Relaxed point defects in Ba4Zn3Al4Si16 (P-43n)

Each is one defect in a periodic cell, named by the atoms that it adds and removes. Nearby atoms may have rearranged, and its site needn't be the most stable one. Unless it was free, the lattice is the bulk crystal's, which may come from another functional.

One Ba vacancy (Al8Ba7Si32Zn6), relaxed in r2SCAN:
53
Lattice="10.5901 0 0 0 10.5901 0 0 0 10.5901" pbc="T T T"
Ba 0.006 0 0
Si 7.331 1.187 0.039
Zn 5.274 2.66 0.003
Ba 7.943 5.295 0
Si 3.25 9.406 0.046
Si 10.538 3.276 1.183
Si 0.047 7.325 1.189
Si 8.686 1.912 1.894
Al 1.97 2.014 1.946
Si 1.893 8.686 1.899
Si 5.248 4.106 2.03
Si 5.348 6.478 2.019
Al 8.627 8.621 1.971
Ba 5.283 0 2.644
Zn 0.021 5.298 2.635
Si 9.401 0.054 3.25
Si 1.2 10.559 3.24
Al 7.258 3.324 3.326
Al 3.325 7.241 3.281
Si 3.402 3.396 3.391
Si 7.199 7.189 3.383
Si 2.045 5.249 4.111
Si 8.554 5.334 4.108
Si 6.484 8.545 5.241
Zn 2.648 0 5.295
Zn 7.943 0 5.295
Si 6.484 2.045 5.349
Si 4.095 2.055 5.264
Ba 0.012 2.651 5.295
Ba 5.289 5.295 5.295
Ba 0.012 7.939 5.295
Si 4.095 8.535 5.326
Si 2.045 5.341 6.479
Si 8.554 5.256 6.482
Si 7.199 3.401 7.207
Si 3.402 7.194 7.199
Al 3.325 3.349 7.309
Al 7.258 7.266 7.264
Si 9.401 10.536 7.34
Si 1.2 0.031 7.35
Ba 5.283 0 7.946
Zn 0.021 5.292 7.955
Al 8.627 1.969 8.619
Si 5.348 4.112 8.571
Si 5.248 6.484 8.56
Al 1.97 8.576 8.644
Si 1.893 1.904 8.691
Si 8.686 8.678 8.696
Si 0.047 3.265 9.401
Si 10.538 7.314 9.407
Si 3.25 1.184 10.544
Zn 5.274 7.93 10.588
Si 7.331 9.403 10.551

One Zn vacancy (Al8Ba8Si32Zn5), relaxed in r2SCAN:
53
Lattice="10.5901 0 0 0 10.5901 0 0 0 10.5901" pbc="T T T"
Ba 10.557 0 0
Ba 2.648 5.295 0
Ba 7.943 5.295 0
Zn 5.281 7.943 0.007
Si 7.323 1.2 0.053
Si 3.246 9.394 0.062
Si 10.561 3.243 1.2
Si 0.046 7.326 1.192
Si 8.682 1.912 1.897
Al 8.61 8.595 1.942
Si 1.875 8.706 1.937
Al 1.98 1.94 1.986
Si 5.249 4.103 2.031
Si 5.324 6.495 2.052
Zn 0.014 5.288 2.648
Ba 5.313 10.561 2.669
Si 9.33 0.025 3.232
Si 1.09 10.553 3.246
Al 7.275 3.353 3.3
Si 3.42 3.358 3.411
Si 7.203 7.192 3.383
Al 3.315 7.281 3.355
Si 2.049 5.233 4.099
Si 8.562 5.349 4.095
Zn 7.943 0 5.295
Si 4.205 2.049 5.258
Si 6.555 2.063 5.32
Ba 10.572 2.626 5.266
Ba 5.328 5.295 5.295
Ba 10.572 7.965 5.324
Si 4.205 8.541 5.332
Si 6.555 8.527 5.27
Si 8.562 5.242 6.495
Si 2.049 5.357 6.491
Al 3.315 3.309 7.235
Si 7.203 3.398 7.207
Si 3.42 7.232 7.179
Si 1.09 0.037 7.344
Al 7.275 7.237 7.29
Si 9.33 10.565 7.358
Ba 5.313 0.029 7.921
Zn 0.014 5.302 7.942
Si 5.324 4.095 8.538
Al 8.61 1.995 8.648
Si 5.249 6.487 8.56
Al 1.98 8.65 8.604
Si 1.875 1.884 8.653
Si 8.682 8.678 8.694
Si 0.046 3.264 9.398
Si 10.561 7.347 9.39
Si 3.246 1.196 10.528
Si 7.323 9.39 10.537
Zn 5.281 2.647 10.583

One Al vacancy (Al7Ba8Si32Zn6), relaxed in r2SCAN:
53
Lattice="10.5901 0 0 0 10.5901 0 0 0 10.5901" pbc="T T T"
Ba 0.032 0.032 0.032
Zn 5.287 2.649 0.01
Zn 5.279 7.949 0.005
Si 7.313 1.151 0.089
Ba 2.615 5.13 0.087
Si 10.473 3.273 1.24
Si 0.089 7.313 1.151
Si 8.672 1.87 1.922
Si 1.922 8.672 1.87
Si 5.369 6.49 2.015
Al 8.666 8.59 1.959
Si 5.271 4.093 2.063
Ba 5.13 0.087 2.615
Zn 0.01 5.287 2.649
Al 3.362 7.268 3.294
Si 1.24 10.473 3.273
Si 9.455 10.585 3.251
Al 7.268 3.294 3.362
Si 7.24 7.16 3.37
Si 3.501 3.501 3.501
Si 2.063 5.271 4.093
Si 8.57 5.291 4.125
Ba 0.087 2.615 5.13
Si 6.527 8.542 5.207
Zn 2.649 0.01 5.287
Zn 7.949 0.005 5.279
Si 4.093 2.063 5.271
Ba 5.35 5.35 5.35
Si 4.125 8.57 5.291
Si 6.49 2.015 5.369
Ba 10.478 7.912 5.403
Si 8.542 5.207 6.527
Si 2.015 5.369 6.49
Si 7.16 3.37 7.24
Si 3.37 7.24 7.16
Si 1.151 0.089 7.313
Al 3.294 3.362 7.268
Al 7.266 7.266 7.266
Si 9.358 10.57 7.34
Zn 0.005 5.279 7.949
Ba 5.403 10.478 7.912
Si 5.207 6.527 8.542
Si 5.291 4.125 8.57
Al 1.959 8.666 8.59
Si 1.87 1.922 8.672
Al 8.59 1.959 8.666
Si 8.692 8.692 8.692
Si 10.57 7.34 9.358
Si 10.585 3.251 9.455
Si 3.273 1.24 10.473
Ba 7.912 5.403 10.478
Si 7.34 9.358 10.57
Si 3.251 9.455 10.585

One Si vacancy (Al8Ba8Si31Zn6), relaxed in r2SCAN:
53
Lattice="10.5901 0 0 0 10.5901 0 0 0 10.5901" pbc="T T T"
Zn 5.28 2.655 0.011
Ba 8.023 5.186 0.036
Ba 10.579 10.58 0.001
Si 7.297 1.129 0.068
Si 3.26 9.373 0.053
Si 0.055 7.293 1.142
Al 8.636 8.552 1.949
Si 1.878 8.681 1.901
Si 8.501 1.733 1.967
Al 2.066 1.895 1.964
Si 5.247 4.128 2.028
Si 5.319 6.514 2.046
Ba 5.361 10.434 2.649
Zn 0.015 5.569 2.869
Si 1.159 10.546 3.241
Al 7.27 3.38 3.306
Si 3.359 3.46 3.346
Si 9.347 10.547 3.267
Si 7.175 7.207 3.399
Al 3.312 7.295 3.353
Si 2.052 5.29 4.149
Si 8.539 5.371 4.131
Si 4.078 2.052 5.178
Zn 2.635 0.012 5.274
Zn 7.927 0.011 5.328
Si 6.486 2.058 5.307
Ba 5.29 5.301 5.302
Si 6.497 8.549 5.277
Ba 0.014 2.634 5.354
Si 4.095 8.565 5.375
Ba 10.558 8.002 5.471
Si 8.554 5.215 6.526
Si 2.047 5.334 6.532
Al 3.331 3.308 7.246
Si 7.189 3.367 7.215
Si 3.401 7.194 7.22
Si 1.19 0.052 7.341
Al 7.266 7.238 7.275
Si 9.378 0.005 7.373
Ba 5.321 0.043 7.937
Zn 0.008 5.249 7.968
Si 5.337 4.073 8.556
Si 5.264 6.468 8.563
Al 1.971 8.624 8.63
Si 1.89 1.906 8.69
Al 8.661 2.024 8.695
Si 8.688 8.688 8.66
Si 10.535 7.325 9.348
Si 0.121 3.252 9.548
Si 3.282 1.158 10.521
Ba 2.664 5.322 10.543
Si 7.341 9.343 10.523
Zn 5.294 7.911 10.588
